Relaxed crystal structures

Cu6CrO8Br (Fm-3m), relaxed in r2SCAN+U:
{"group": "Fm-3m", "cell": {"a": 9.01}, "sites": [["Cu", "24d", 0, 0.25, 0.25], ["Cr", "4a", 0, 0, 0], ["Br", "4b", 0.5, 0.5, 0.5], ["O", "32f", 0.1354, 0.1354, 0.1354]]}
